Relaxed surfaces of Li2SnTeO6 (P-31c)

Miller indices refer to the conventional cell with roughly a = 5.3 Å, c = 9.8 Å. A slab's termination, or an adsorbate's site, needn't be the most stable one. Unless it was free, the lattice is the bulk crystal's, which may come from another functional.

A (0001) slab (8 Li, 24 O, 4 Sn and 4 Te atoms), relaxed in r2SCAN:
40
Lattice="5.245 0 0 -2.6225 4.5423 0 0 0 32.7997" pbc="T T F"
Li 0 3.028 7.361
O 1.589 0.061 7.796
O 4.398 1.346 7.796
O 1.881 3.136 7.796
Sn 2.622 1.514 8.807
Te 0 0 8.912
O 3.621 0.106 9.961
O 0.904 1.353 9.961
O 3.342 3.083 9.961
Li 0 3.028 10.609
Li 2.622 1.514 12.121
O -0.723 1.441 12.774
O 1.736 3.195 12.774
O -1.013 4.448 12.774
Te 0 0 13.856
Sn 0 3.028 13.875
O 0.729 1.432 14.949
O -1.747 3.196 14.949
O 1.018 4.457 14.949
Li 2.622 1.514 15.534
Li 0 3.028 17.266
O 1.604 0.085 17.851
O 4.369 1.347 17.851
O 1.894 3.111 17.851
Te 0 0 18.944
Sn 2.622 1.514 18.925
O 3.635 0.094 20.026
O 0.887 1.347 20.026
O 3.346 3.101 20.026
Li 0 3.028 20.678
Li 2.622 1.514 22.191
O -0.72 1.459 22.839
O 1.719 3.189 22.839
O -0.999 4.436 22.839
Te 0 0 23.888
Sn 0 3.028 23.992
O 0.742 1.406 25.004
O -1.776 3.197 25.004
O 1.034 4.482 25.004
Li 2.622 1.514 25.439

A (0001) slab (12 Li, 36 O, 6 Sn and 6 Te atoms), relaxed in r2SCAN with the first 22 atoms held:
60
Lattice="5.245 0 0 -2.6225 4.5423 0 0 0 42.893" pbc="T T F"
Li 2.622 1.514 15.566
Li 0 3.028 17.233
O 1.607 0.088 17.837
O 4.365 1.348 17.837
O 1.896 3.106 17.837
Te 0 0 18.923
Sn 2.622 1.514 18.923
O 3.638 0.088 20.01
O 0.88 1.348 20.01
O 3.349 3.106 20.01
Li 0 3.028 20.613
Li 2.622 1.514 22.28
O -0.727 1.436 22.883
O 1.742 3.195 22.883
O -1.015 4.454 22.883
Te 0 0 23.97
Sn 0 3.028 23.97
O 0.727 1.436 25.056
O -1.742 3.195 25.056
O 1.015 4.454 25.056
Li 2.622 1.514 25.66
Li 0 3.028 27.327
Li 0 3.028 7.371
O 1.589 0.061 7.806
O 4.398 1.345 7.806
O 1.881 3.136 7.806
Sn 2.622 1.514 8.818
Te 0 0 8.922
O 3.622 0.106 9.971
O 0.904 1.353 9.971
O 3.342 3.083 9.971
Li 0 3.028 10.617
Li 2.622 1.514 12.132
O -0.723 1.44 12.782
O 1.737 3.196 12.782
O -1.014 4.448 12.782
Te 0 0 13.866
Sn 0 3.028 13.881
O 0.728 1.433 14.959
O -1.745 3.195 14.959
O 1.017 4.456 14.959
O 1.605 0.086 27.934
O 4.368 1.347 27.934
O 1.895 3.109 27.934
Te 0 0 29.027
Sn 2.622 1.514 29.012
O 3.636 0.094 30.111
O 0.886 1.346 30.111
O 3.345 3.102 30.111
Li 0 3.028 30.761
Li 2.622 1.514 32.276
O -0.72 1.459 32.922
O 1.719 3.189 32.922
O -0.999 4.436 32.922
Te 0 0 33.971
Sn 0 3.028 34.075
O 0.742 1.406 35.087
O -1.776 3.197 35.087
O 1.034 4.482 35.087
Li 2.622 1.514 35.522
